Relaxed structures: P6322 BaAl2O4(0001) on Fm-3m KCl(100)

5 cells of BaAl2O4(0001) on 6 of KCl(100), with [1-100] along [011]; the film is strained by +2.1% and −1.7% in the plane and +0.0% along its normal. The learned potential PET-MAD placed the film on the substrate, for up to three pairs of terminations. DFT then relaxed up to 6 Å on each side of the interface, with the rest of the substrate held and the rest of the film rigid, and the same atoms of each slab alone.

The interface (50 Al, 25 Ba, 36 Cl, 36 K and 100 O atoms), relaxed in r2SCAN+rVV10:
247
Lattice="-8.8252 0 0 -4.4126 -13.2377 0 0 0 51.84" pbc="T T F"
Cl -8.828 -13.236 6.776
Cl -4.415 -13.236 6.776
K -11.033 -11.03 6.801
K -6.62 -11.03 6.801
Cl -8.828 -8.823 6.776
Cl -4.415 -8.823 6.776
K -6.62 -6.617 6.801
K -2.207 -6.617 6.801
Cl -8.828 -4.411 6.776
Cl -4.415 -4.411 6.776
K -6.62 -2.204 6.801
K -2.207 -2.204 6.801
K -13.23 -13.233 9.894
K -8.818 -13.233 9.894
Cl -11.029 -11.028 9.894
Cl -6.617 -11.028 9.894
K -8.818 -8.82 9.894
K -4.405 -8.82 9.894
Cl -11.029 -6.616 9.894
Cl -6.617 -6.616 9.894
K -8.818 -4.407 9.894
K -4.405 -4.407 9.894
Cl -6.617 -2.203 9.894
Cl -2.204 -2.203 9.894
K -11.031 -11.031 13.018
K -6.619 -11.031 13.018
Cl -8.825 -8.825 13.018
Cl -4.413 -8.825 13.018
K -6.619 -6.619 13.018
K -2.206 -6.619 13.018
Cl -8.825 -4.413 13.018
Cl -4.413 -4.413 13.018
K -6.619 -2.206 13.018
K -2.206 -2.206 13.018
Cl -4.413 0 13.018
Cl 0 0 13.018
Cl -11.031 -11.031 16.138
Cl -6.619 -11.031 16.138
K -8.825 -8.825 16.138
K -4.413 -8.825 16.138
Cl -6.619 -6.619 16.138
Cl -2.206 -6.619 16.138
K -8.825 -4.413 16.138
K -4.413 -4.413 16.138
Cl -6.619 -2.206 16.138
Cl -2.206 -2.206 16.138
K -4.413 0 16.138
K 0 0 16.138
Cl -4.463 -8.792 19.145
K -10.964 -11.03 19.171
K -6.686 -11.048 19.176
Cl -8.753 -8.792 19.232
K -6.669 -6.572 19.205
Cl -4.457 -13.182 19.336
K -10.96 -6.682 19.336
Cl -4.403 -4.457 19.329
K -2.189 -2.221 19.288
K -6.631 -2.148 19.306
Cl -4.369 -0.061 19.269
Cl -8.822 -4.372 19.38
Cl -10.784 -10.858 22.048
K -4.629 -9.067 22.095
Cl -6.806 -11.088 22.291
Cl -6.793 -6.443 22.343
K -4.271 -4.962 22.436
Cl -2.427 -2.594 22.432
Cl -6.74 -1.547 22.392
Cl -11.163 -7.324 22.574
K -4.295 -0.079 22.624
K -4.28 -12.555 22.685
K -8.57 -3.83 22.917
K -8.637 -8.81 22.984
O -4.148 -9.25 24.639
Al -6.969 -11.242 24.662
Al -11.428 -8.514 24.685
Al -7.011 -6.057 24.672
Al -2.588 -3.24 24.693
Al -6.988 -0.853 24.691
O -4.079 -4.066 24.835
O -8.57 -1.494 24.84
O -8.49 -11.984 24.889
O -8.559 -6.76 24.884
O -6.905 -4.356 24.931
O -11.317 -12.401 24.996
O -10.122 -4.331 24.994
O -5.664 -12.273 25.05
O -10.159 -9.605 25.074
O -6.922 -9.584 25.105
O -5.722 -6.931 25.344
O -5.677 -1.704 25.34
Al -10.006 -11.315 25.43
O -2.527 -1.689 25.4
Al -5.506 -8.643 25.534
Al -5.533 -3.429 25.518
O -2.491 -7.058 25.57
Al -9.956 -5.972 25.565
Al -1.108 -0.7 25.567
O -9.913 -11.336 27.209
Ba -8.524 -8.622 27.206
Ba -4.016 -11.334 27.302
O -5.307 -8.816 27.252
Ba -4.081 -6.009 27.342
O -9.656 -5.853 27.275
O -5.485 -3.558 27.258
Ba -8.438 -3.366 27.284
Ba -4.087 -0.672 27.276
O -0.862 -0.637 27.278
Al -9.84 -11.291 28.971
Al -5.42 -8.659 28.988
Al -9.825 -5.986 29
Al -5.427 -3.363 28.993
Al -1.005 -0.699 29.006
O -12.768 -13.145 29.477
O -9.903 -12.979 29.477
O -6.804 -12.977 29.475
O -8.356 -10.498 29.477
O -11.217 -10.329 29.475
O -5.49 -10.332 29.477
O -3.943 -7.85 29.477
O -9.903 -7.684 29.477
O -6.804 -7.682 29.475
O -8.356 -5.203 29.477
O -5.49 -5.037 29.477
O -2.392 -5.034 29.475
O -3.943 -2.555 29.477
O -6.804 -2.387 29.475
O -1.078 -2.389 29.477
Al -6.875 -11.292 29.953
Al -11.287 -8.644 29.953
Al -6.875 -5.997 29.953
Al -2.462 -3.349 29.953
Al -6.875 -0.702 29.953
O -6.853 -11.296 31.692
Ba -3.909 -11.299 31.691
Ba -8.322 -8.652 31.691
O -11.265 -8.649 31.692
O -6.853 -6.001 31.692
Ba -3.909 -6.004 31.691
Ba -8.322 -3.356 31.691
O -2.44 -3.354 31.692
O -6.853 -0.706 31.692
Ba -3.909 -0.709 31.691
Al -6.874 -11.303 33.431
Al -11.286 -8.656 33.431
Al -6.874 -6.008 33.431
Al -2.461 -3.361 33.431
Al -6.874 -0.713 33.431
O -11.217 -12.265 33.91
O -5.491 -12.267 33.905
O -8.352 -12.098 33.911
O -9.903 -9.619 33.905
O -6.804 -9.617 33.91
O -3.939 -9.45 33.911
O -5.491 -6.971 33.905
O -2.392 -6.97 33.91
O -8.352 -6.803 33.911
O -9.903 -4.324 33.905
O -6.804 -4.322 33.91
O -3.939 -4.155 33.911
O -5.491 -1.676 33.905
O -2.392 -1.674 33.91
O -8.352 -1.508 33.911
Al -9.832 -11.304 34.386
Al -5.42 -8.656 34.386
Al -9.832 -6.009 34.386
Al -5.42 -3.361 34.386
Al -1.007 -0.714 34.386
O -9.859 -11.297 36.125
Ba -3.971 -11.297 36.125
Ba -8.383 -8.65 36.125
O -5.446 -8.65 36.125
O -9.859 -6.002 36.125
Ba -3.971 -6.002 36.125
Ba -8.383 -3.355 36.125
O -5.446 -3.355 36.125
Ba -3.971 -0.707 36.125
O -1.033 -0.707 36.125
Al -9.835 -11.293 37.864
Al -5.422 -8.645 37.864
Al -9.835 -5.998 37.864
Al -5.422 -3.35 37.864
Al -1.01 -0.703 37.864
O -12.768 -13.145 38.341
O -9.903 -12.979 38.342
O -6.804 -12.977 38.339
O -8.356 -10.498 38.341
O -11.217 -10.329 38.339
O -5.49 -10.332 38.342
O -3.943 -7.85 38.341
O -9.903 -7.684 38.342
O -6.804 -7.682 38.339
O -8.356 -5.203 38.341
O -5.49 -5.037 38.342
O -2.392 -5.034 38.339
O -3.943 -2.555 38.341
O -6.804 -2.387 38.339
O -1.078 -2.389 38.342
Al -6.875 -11.292 38.818
Al -11.287 -8.644 38.818
Al -6.875 -5.997 38.818
Al -2.462 -3.349 38.818
Al -6.875 -0.702 38.818
Ba -3.851 -11.305 40.546
Ba -8.263 -8.657 40.546
Ba -3.851 -6.01 40.546
Ba -8.263 -3.362 40.546
Ba -3.851 -0.715 40.546
O -6.907 -11.317 40.557
O -11.319 -8.669 40.557
O -6.907 -6.022 40.557
O -2.494 -3.374 40.557
O -6.907 -0.727 40.557
Al -6.788 -11.309 42.294
Al -11.2 -8.661 42.294
Al -6.788 -6.014 42.294
Al -2.375 -3.366 42.294
Al -6.788 -0.719 42.294
O -11.078 -12.262 42.736
O -5.358 -12.27 42.651
O -9.771 -9.623 42.651
O -6.665 -9.614 42.736
O -11.078 -6.967 42.736
O -5.358 -6.975 42.651
O -9.771 -4.327 42.651
O -6.665 -4.319 42.736
O -5.358 -1.68 42.651
O -2.253 -1.672 42.736
O -8.228 -12.067 42.94
O -3.815 -9.42 42.94
O -8.228 -6.772 42.94
O -3.815 -4.125 42.94
O -8.228 -1.477 42.94
Al -9.751 -11.26 43.349
Al -5.339 -8.613 43.349
Al -9.751 -5.965 43.349
Al -5.339 -3.317 43.349
Al -0.926 -0.67 43.349
Ba -3.815 -11.335 44.817
Ba -8.228 -8.687 44.817
Ba -3.815 -6.04 44.817
Ba -8.228 -3.392 44.817
Ba -3.815 -0.745 44.817
O -9.985 -11.096 45.058
O -5.573 -8.448 45.058
O -9.985 -5.801 45.058
O -5.573 -3.153 45.058
O -1.16 -0.505 45.058

The strained slab of P6322 BaAl2O4(0001) alone (50 Al, 25 Ba and 100 O atoms), relaxed in r2SCAN+rVV10:
175
Lattice="-8.8252 0 0 -4.4126 -13.2377 0 0 0 33.6" pbc="T T F"
Al -6.867 -11.359 6.724
Al -11.28 -8.711 6.722
Al -6.868 -6.064 6.722
Al -2.455 -3.416 6.724
Al -6.867 -0.768 6.723
O -5.496 -12.322 6.862
O -8.346 -12.128 6.944
O -9.909 -9.674 6.861
O -3.934 -9.48 6.941
O -5.497 -7.026 6.862
O -8.347 -6.833 6.94
O -9.91 -4.378 6.864
O -3.934 -4.186 6.945
O -5.496 -1.732 6.86
O -8.345 -1.538 6.945
O -11.197 -12.344 6.969
O -6.785 -9.697 6.971
O -2.373 -7.049 6.968
O -6.785 -4.402 6.968
O -2.372 -1.753 6.967
Al -9.835 -11.338 7.35
Al -5.422 -8.691 7.349
Al -9.835 -6.044 7.349
Al -5.423 -3.396 7.349
Al -1.01 -0.748 7.349
O -9.86 -11.269 9.099
Ba -3.973 -11.322 9.097
Ba -8.388 -8.674 9.097
O -5.444 -8.622 9.098
O -9.858 -5.978 9.098
Ba -3.974 -6.029 9.097
Ba -8.386 -3.379 9.098
O -5.448 -3.326 9.098
Ba -3.974 -0.733 9.098
O -1.036 -0.68 9.098
Al -9.834 -11.285 10.837
Al -5.422 -8.638 10.837
Al -9.834 -5.99 10.837
Al -5.422 -3.342 10.837
Al -1.009 -0.695 10.837
O -12.768 -13.137 11.316
O -9.902 -12.971 11.317
O -6.804 -12.969 11.315
O -8.355 -10.49 11.316
O -11.216 -10.322 11.315
O -5.489 -10.324 11.317
O -3.943 -7.842 11.316
O -9.902 -7.676 11.317
O -6.804 -7.674 11.315
O -8.355 -5.195 11.316
O -5.489 -5.029 11.317
O -2.391 -5.027 11.315
O -3.943 -2.547 11.316
O -6.804 -2.379 11.315
O -1.077 -2.381 11.317
Al -6.874 -11.284 11.793
Al -11.287 -8.636 11.793
Al -6.874 -5.989 11.793
Al -2.462 -3.341 11.793
Al -6.874 -0.694 11.793
O -6.852 -11.288 13.532
Ba -3.909 -11.291 13.531
O -11.265 -8.641 13.532
Ba -8.321 -8.644 13.531
O -6.852 -5.993 13.532
Ba -3.909 -5.996 13.531
Ba -8.321 -3.349 13.531
O -2.439 -3.346 13.532
O -6.852 -0.698 13.532
Ba -3.909 -0.701 13.531
Al -6.873 -11.295 15.271
Al -11.286 -8.648 15.271
Al -6.873 -6 15.271
Al -2.461 -3.353 15.271
Al -6.873 -0.705 15.271
O -5.49 -12.259 15.745
O -9.902 -9.611 15.745
O -5.49 -6.963 15.745
O -9.902 -4.316 15.745
O -5.49 -1.669 15.745
O -11.216 -12.257 15.75
O -8.351 -12.09 15.751
O -6.804 -9.609 15.75
O -3.939 -9.443 15.751
O -2.391 -6.962 15.75
O -8.351 -6.795 15.751
O -6.803 -4.314 15.75
O -3.938 -4.147 15.751
O -2.391 -1.667 15.75
O -8.351 -1.5 15.751
Al -9.832 -11.296 16.226
Al -5.419 -8.648 16.226
Al -9.832 -6.001 16.226
Al -5.419 -3.353 16.226
Al -1.007 -0.706 16.226
O -9.858 -11.289 17.964
Ba -3.97 -11.289 17.965
Ba -8.383 -8.642 17.965
O -5.445 -8.642 17.964
O -9.858 -5.994 17.964
Ba -3.97 -5.994 17.965
Ba -8.383 -3.347 17.965
O -5.445 -3.347 17.964
Ba -3.97 -0.699 17.965
O -1.033 -0.699 17.964
Al -9.834 -11.285 19.703
Al -5.421 -8.637 19.703
Al -9.834 -5.99 19.703
Al -5.421 -3.342 19.703
Al -1.009 -0.695 19.703
O -12.768 -13.137 20.181
O -9.902 -12.971 20.181
O -6.804 -12.969 20.179
O -8.355 -10.49 20.181
O -11.216 -10.322 20.179
O -5.489 -10.324 20.181
O -3.943 -7.842 20.181
O -9.902 -7.676 20.181
O -6.804 -7.674 20.179
O -8.355 -5.195 20.181
O -5.489 -5.029 20.181
O -2.391 -5.027 20.179
O -3.943 -2.547 20.181
O -6.804 -2.379 20.179
O -1.077 -2.381 20.181
Al -6.874 -11.284 20.657
Al -11.287 -8.636 20.657
Al -6.874 -5.989 20.657
Al -2.462 -3.341 20.657
Al -6.874 -0.694 20.657
O -6.906 -11.309 22.397
Ba -3.85 -11.297 22.386
O -11.319 -8.662 22.397
Ba -8.263 -8.649 22.386
O -6.906 -6.014 22.397
Ba -3.85 -6.002 22.386
Ba -8.263 -3.354 22.386
O -2.494 -3.366 22.397
O -6.906 -0.719 22.397
Ba -3.85 -0.707 22.386
Al -6.787 -11.301 24.134
Al -11.2 -8.653 24.134
Al -6.787 -6.006 24.134
Al -2.374 -3.358 24.134
Al -6.787 -0.711 24.134
O -5.358 -12.262 24.491
O -9.77 -9.615 24.491
O -5.358 -6.967 24.491
O -9.77 -4.32 24.491
O -5.358 -1.672 24.491
O -11.078 -12.254 24.576
O -6.665 -9.607 24.576
O -11.078 -6.959 24.576
O -6.665 -4.311 24.576
O -2.252 -1.664 24.576
O -8.227 -12.059 24.78
O -3.815 -9.412 24.78
O -8.227 -6.764 24.78
O -3.815 -4.117 24.78
O -8.227 -1.469 24.78
Al -9.751 -11.252 25.189
Al -5.338 -8.605 25.189
Al -9.751 -5.957 25.189
Al -5.338 -3.31 25.189
Al -0.926 -0.662 25.189
Ba -3.815 -11.327 26.657
Ba -8.227 -8.68 26.657
Ba -3.815 -6.032 26.657
Ba -8.227 -3.384 26.657
Ba -3.815 -0.737 26.657
O -9.985 -11.088 26.898
O -5.572 -8.44 26.898
O -9.985 -5.793 26.898
O -5.572 -3.145 26.898
O -1.159 -0.497 26.898

The interface (50 Al, 25 Ba, 36 Cl, 36 K and 100 O atoms), relaxed in r2SCAN+rVV10:
247
Lattice="-8.8252 0 0 -4.4126 -13.2377 0 0 0 51.84" pbc="T T F"
Cl -8.828 -13.236 6.684
Cl -4.415 -13.236 6.684
K -11.033 -11.03 6.709
K -6.62 -11.03 6.709
Cl -8.828 -8.823 6.684
Cl -4.415 -8.823 6.684
K -6.62 -6.617 6.709
K -2.207 -6.617 6.709
Cl -8.828 -4.411 6.684
Cl -4.415 -4.411 6.684
K -6.62 -2.204 6.709
K -2.207 -2.204 6.709
K -13.23 -13.233 9.802
K -8.818 -13.233 9.802
Cl -11.029 -11.028 9.802
Cl -6.617 -11.028 9.802
K -8.818 -8.82 9.802
K -4.405 -8.82 9.802
Cl -11.029 -6.616 9.802
Cl -6.617 -6.616 9.802
K -8.818 -4.407 9.802
K -4.405 -4.407 9.802
Cl -6.617 -2.203 9.802
Cl -2.204 -2.203 9.802
K -11.031 -11.031 12.926
K -6.619 -11.031 12.926
Cl -8.825 -8.825 12.926
Cl -4.413 -8.825 12.926
K -6.619 -6.619 12.926
K -2.206 -6.619 12.926
Cl -8.825 -4.413 12.926
Cl -4.413 -4.413 12.926
K -6.619 -2.206 12.926
K -2.206 -2.206 12.926
Cl -4.413 0 12.926
Cl 0 0 12.926
Cl -11.031 -11.031 16.046
Cl -6.619 -11.031 16.046
K -8.825 -8.825 16.046
K -4.413 -8.825 16.046
Cl -6.619 -6.619 16.046
Cl -2.206 -6.619 16.046
K -8.825 -4.413 16.046
K -4.413 -4.413 16.046
Cl -6.619 -2.206 16.046
Cl -2.206 -2.206 16.046
K -4.413 0 16.046
K 0 0 16.046
K -11 -11.046 19.106
Cl -4.403 -8.818 19.119
K -10.994 -6.598 19.071
Cl -13.225 -13.215 19.216
K -6.634 -11.035 19.203
Cl -8.823 -8.827 19.151
K -6.644 -6.615 19.237
Cl -8.811 -4.396 19.174
Cl -4.408 -4.443 19.226
K -6.605 -2.214 19.223
K -2.199 -2.204 19.162
Cl -4.405 -0.011 19.18
K -4.297 -8.781 22.103
Cl -10.933 -6.628 22.083
Cl -10.965 -11.021 22.168
Cl -2.167 -2.135 22.225
K -8.897 -8.834 22.341
K -4.365 -13.02 22.41
Cl -6.629 -10.871 22.361
K -4.329 -4.635 22.436
K -8.85 -4.308 22.371
Cl -6.568 -2.316 22.371
K -4.419 -0.103 22.378
Cl -6.672 -6.73 22.464
O -4.48 -12.054 24.957
O -9.051 -8.836 24.992
O -4.375 -5.789 24.959
O -9.012 -3.922 25.004
O -4.487 -0.516 24.977
Ba -6.441 -9.001 25.183
Ba -10.582 -6.267 25.211
Ba -1.844 -1.01 25.196
Ba -10.649 -11.637 25.295
Ba -6.334 -3.765 25.301
Al -4.747 -11.696 26.644
Al -4.711 -6.211 26.617
Al -9.204 -8.917 26.729
Al -9.2 -3.695 26.725
Al -4.74 -0.914 26.655
O -6.298 -6.972 26.881
O -6.276 -1.718 26.994
O -6.3 -12.379 27.122
O -4.701 -9.959 27.061
O -10.675 -9.736 27.214
O -3.454 -7.298 27.219
O -1.884 -4.454 27.217
O -9.124 -1.986 27.208
O -3.447 -1.992 27.191
O -7.837 -9.903 27.279
O -9.126 -7.263 27.357
O -7.856 -4.581 27.447
O -4.769 -4.644 27.448
O -9.159 -12.571 27.46
O -12.264 -12.536 27.474
Al -7.728 -11.598 27.745
Al -3.362 -8.992 27.678
Al -7.689 -6.309 27.725
Al -3.349 -3.656 27.735
Al -7.72 -1.036 27.713
O -3.371 -9.015 29.438
Ba -10.703 -6.309 29.427
Ba -10.687 -11.617 29.489
O -7.586 -11.584 29.472
Ba -6.258 -9 29.521
O -7.535 -6.43 29.457
Ba -6.259 -3.683 29.528
O -3.233 -3.606 29.468
O -7.65 -1.163 29.454
Ba -1.844 -1.035 29.458
Al -7.665 -11.622 31.199
Al -3.252 -8.975 31.199
Al -7.665 -6.327 31.199
Al -3.252 -3.679 31.199
Al -7.665 -1.032 31.199
O -6.186 -10.827 31.677
O -12.145 -10.661 31.677
O -9.047 -10.659 31.675
O -10.598 -8.18 31.677
O -7.733 -8.013 31.677
O -4.634 -8.011 31.675
O -6.186 -5.532 31.677
O -9.047 -5.364 31.675
O -3.32 -5.366 31.677
O -1.773 -2.884 31.677
O -7.733 -2.718 31.677
O -4.634 -2.716 31.675
O -6.186 -0.237 31.677
O -3.32 -0.071 31.677
O -0.222 -0.069 31.675
Al -4.705 -11.621 32.153
Al -9.117 -8.973 32.153
Al -4.705 -6.326 32.153
Al -9.117 -3.679 32.153
Al -4.705 -1.031 32.153
Ba -10.565 -11.628 33.891
O -4.683 -11.626 33.892
O -9.095 -8.978 33.892
Ba -6.152 -8.981 33.891
Ba -10.565 -6.333 33.891
O -4.683 -6.33 33.892
O -9.095 -3.683 33.892
Ba -6.152 -3.686 33.891
O -4.683 -1.035 33.892
Ba -1.739 -1.038 33.891
Al -4.704 -11.633 35.631
Al -9.116 -8.985 35.631
Al -4.704 -6.337 35.631
Al -9.116 -3.69 35.631
Al -4.704 -1.042 35.631
O -12.146 -12.596 36.105
O -9.047 -12.594 36.11
O -6.182 -12.427 36.111
O -7.733 -9.948 36.105
O -4.634 -9.946 36.11
O -10.594 -9.78 36.111
O -9.047 -7.299 36.11
O -3.321 -7.301 36.105
O -6.182 -7.132 36.111
O -7.733 -4.653 36.105
O -4.634 -4.651 36.11
O -1.769 -4.485 36.111
O -9.047 -2.004 36.11
O -3.321 -2.006 36.105
O -6.182 -1.837 36.111
Al -7.662 -11.633 36.586
Al -3.25 -8.986 36.586
Al -7.662 -6.338 36.586
Al -3.25 -3.69 36.586
Al -7.662 -1.043 36.586
Ba -10.626 -11.627 38.325
O -7.689 -11.627 38.324
Ba -6.213 -8.979 38.325
O -3.276 -8.979 38.324
Ba -10.626 -6.331 38.325
O -7.689 -6.332 38.324
Ba -6.213 -3.684 38.325
O -3.276 -3.684 38.324
O -7.689 -1.036 38.324
Ba -1.801 -1.036 38.325
Al -7.665 -11.622 40.063
Al -3.252 -8.975 40.063
Al -7.665 -6.327 40.063
Al -3.252 -3.679 40.063
Al -7.665 -1.032 40.063
O -6.186 -10.827 40.541
O -12.145 -10.661 40.541
O -9.047 -10.659 40.539
O -10.598 -8.18 40.541
O -7.733 -8.013 40.541
O -4.634 -8.011 40.539
O -6.186 -5.532 40.541
O -9.047 -5.364 40.539
O -3.32 -5.366 40.541
O -1.773 -2.884 40.541
O -7.733 -2.718 40.541
O -4.634 -2.716 40.539
O -6.186 -0.237 40.541
O -3.32 -0.071 40.541
O -0.222 -0.069 40.539
Al -4.705 -11.621 41.017
Al -9.117 -8.973 41.017
Al -4.705 -6.326 41.017
Al -9.117 -3.679 41.017
Al -4.705 -1.031 41.017
Ba -10.564 -11.643 42.77
O -4.677 -11.623 42.755
O -9.09 -8.976 42.755
Ba -6.152 -8.996 42.77
Ba -10.564 -6.348 42.77
O -4.677 -6.328 42.755
O -9.09 -3.68 42.755
Ba -6.152 -3.701 42.77
Ba -1.739 -1.053 42.77
O -4.677 -1.033 42.755
Al -4.698 -11.658 44.504
Al -9.111 -9.01 44.504
Al -4.698 -6.363 44.504
Al -9.111 -3.715 44.504
Al -4.698 -1.067 44.504
O -12.161 -12.652 44.908
O -6.185 -12.436 44.93
O -7.748 -10.004 44.908
O -10.598 -9.788 44.93
O -3.335 -7.357 44.908
O -6.185 -7.141 44.93
O -7.748 -4.709 44.908
O -1.772 -4.493 44.93
O -3.335 -2.062 44.908
O -6.185 -1.846 44.93
O -9.033 -12.631 44.959
O -4.62 -9.983 44.959
O -9.033 -7.336 44.959
O -4.62 -4.688 44.959
O -9.033 -2.041 44.959
Al -7.665 -11.668 45.151
Al -3.253 -9.021 45.151
Al -7.665 -6.373 45.151
Al -3.253 -3.725 45.151
Al -7.665 -1.078 45.151

The strained slab of P6322 BaAl2O4(0001) alone (50 Al, 25 Ba and 100 O atoms), relaxed in r2SCAN+rVV10:
175
Lattice="-8.8252 0 0 -4.4126 -13.2377 0 0 0 33.6" pbc="T T F"
O -4.566 -11.919 6.713
O -8.902 -8.604 6.72
O -4.549 -6.632 6.719
O -8.899 -3.263 6.723
O -5.051 -1 6.714
Ba -10.702 -11.846 6.939
Ba -6.22 -8.834 6.906
Ba -6.272 -3.485 6.934
Ba -10.669 -6.527 7.008
Ba -1.577 -1.02 6.957
Al -4.716 -11.655 8.427
Al -9.109 -8.951 8.412
Al -4.734 -6.366 8.426
Al -9.138 -3.632 8.409
Al -4.766 -1.05 8.429
O -10.64 -9.746 8.796
O -1.812 -4.469 8.818
O -4.659 -9.948 8.905
O -6.248 -7.127 8.94
O -7.807 -4.666 8.934
O -4.676 -4.661 8.911
O -3.361 -2.017 8.881
O -9.072 -12.619 9.007
O -6.199 -12.43 8.982
O -7.769 -9.964 8.951
O -12.165 -12.588 9.071
O -3.379 -7.276 9.136
O -9.109 -2.004 9.135
O -6.209 -1.866 9.069
O -9.125 -7.334 9.164
Al -3.268 -9.008 9.445
Al -3.281 -3.7 9.401
Al -7.687 -11.642 9.457
Al -7.714 -6.333 9.472
Al -7.688 -1.048 9.522
Ba -10.648 -11.635 11.233
O -7.687 -11.61 11.2
O -3.251 -9.09 11.192
Ba -6.242 -8.986 11.189
Ba -10.655 -6.327 11.224
O -7.635 -6.279 11.208
Ba -6.246 -3.702 11.211
O -3.261 -3.696 11.167
O -7.678 -1.024 11.235
Ba -1.832 -1.035 11.214
Al -7.664 -11.62 12.943
Al -3.252 -8.972 12.943
Al -7.664 -6.325 12.943
Al -3.252 -3.677 12.943
Al -7.664 -1.03 12.943
O -6.185 -10.825 13.42
O -12.145 -10.659 13.421
O -9.046 -10.657 13.418
O -10.598 -8.177 13.42
O -7.732 -8.011 13.421
O -4.634 -8.009 13.418
O -6.185 -5.53 13.42
O -9.046 -5.362 13.418
O -3.32 -5.364 13.421
O -1.773 -2.882 13.42
O -7.732 -2.716 13.421
O -4.634 -2.714 13.418
O -6.185 -0.235 13.42
O -3.319 -0.069 13.421
O -0.221 -0.066 13.418
Al -4.704 -11.619 13.896
Al -9.117 -8.971 13.896
Al -4.704 -6.324 13.896
Al -9.117 -3.676 13.896
Al -4.704 -1.029 13.896
Ba -10.564 -11.626 15.635
O -4.682 -11.623 15.636
O -9.094 -8.976 15.636
Ba -6.151 -8.979 15.635
Ba -10.564 -6.331 15.635
O -4.682 -6.328 15.636
O -9.094 -3.681 15.636
Ba -6.151 -3.683 15.635
O -4.682 -1.033 15.636
Ba -1.739 -1.036 15.635
Al -4.703 -11.63 17.375
Al -9.116 -8.983 17.375
Al -4.703 -6.335 17.375
Al -9.116 -3.688 17.375
Al -4.703 -1.04 17.375
O -12.145 -12.594 17.848
O -7.732 -9.946 17.848
O -3.32 -7.298 17.848
O -7.732 -4.651 17.848
O -3.32 -2.003 17.848
O -9.046 -12.592 17.854
O -6.181 -12.425 17.855
O -4.634 -9.944 17.854
O -10.594 -9.777 17.855
O -9.046 -7.297 17.854
O -6.181 -7.13 17.855
O -4.633 -4.649 17.854
O -1.768 -4.482 17.855
O -9.046 -2.002 17.854
O -6.181 -1.835 17.855
Al -7.662 -11.631 18.329
Al -3.249 -8.983 18.329
Al -7.662 -6.336 18.329
Al -3.249 -3.688 18.329
Al -7.662 -1.041 18.329
Ba -10.625 -11.624 20.068
O -7.688 -11.624 20.068
Ba -6.213 -8.977 20.068
O -3.275 -8.977 20.068
Ba -10.625 -6.329 20.068
O -7.688 -6.329 20.068
Ba -6.213 -3.682 20.068
O -3.275 -3.682 20.068
O -7.688 -1.034 20.068
Ba -1.8 -1.034 20.068
Al -7.664 -11.62 21.807
Al -3.252 -8.972 21.807
Al -7.664 -6.325 21.807
Al -3.252 -3.677 21.807
Al -7.664 -1.03 21.807
O -6.185 -10.825 22.284
O -12.145 -10.659 22.285
O -9.046 -10.657 22.283
O -10.598 -8.177 22.284
O -7.732 -8.011 22.285
O -4.634 -8.009 22.283
O -6.185 -5.53 22.284
O -9.046 -5.362 22.283
O -3.32 -5.364 22.285
O -1.773 -2.882 22.284
O -7.732 -2.716 22.285
O -4.634 -2.714 22.283
O -6.185 -0.235 22.284
O -3.319 -0.069 22.285
O -0.221 -0.066 22.283
Al -4.704 -11.619 22.761
Al -9.117 -8.971 22.761
Al -4.704 -6.324 22.761
Al -9.117 -3.676 22.761
Al -4.704 -1.029 22.761
Ba -10.564 -11.641 24.514
O -4.677 -11.621 24.498
O -9.089 -8.973 24.498
Ba -6.151 -8.993 24.514
Ba -10.564 -6.346 24.514
O -4.677 -6.326 24.498
O -9.089 -3.678 24.498
Ba -6.151 -3.698 24.514
Ba -1.738 -1.051 24.514
O -4.677 -1.031 24.498
Al -4.698 -11.655 26.247
Al -9.11 -9.008 26.247
Al -4.698 -6.36 26.247
Al -9.11 -3.713 26.247
Al -4.698 -1.065 26.247
O -12.16 -12.65 26.652
O -9.032 -12.628 26.703
O -6.184 -12.434 26.674
O -7.747 -10.002 26.652
O -4.62 -9.981 26.703
O -10.597 -9.786 26.674
O -3.335 -7.354 26.652
O -9.032 -7.333 26.703
O -6.184 -7.139 26.674
O -7.747 -4.707 26.652
O -4.62 -4.686 26.703
O -1.772 -4.491 26.674
O -3.335 -2.059 26.652
O -9.032 -2.038 26.703
O -6.184 -1.843 26.674
Al -7.665 -11.666 26.894
Al -3.252 -9.018 26.894
Al -7.665 -6.371 26.894
Al -3.252 -3.723 26.894
Al -7.665 -1.076 26.894
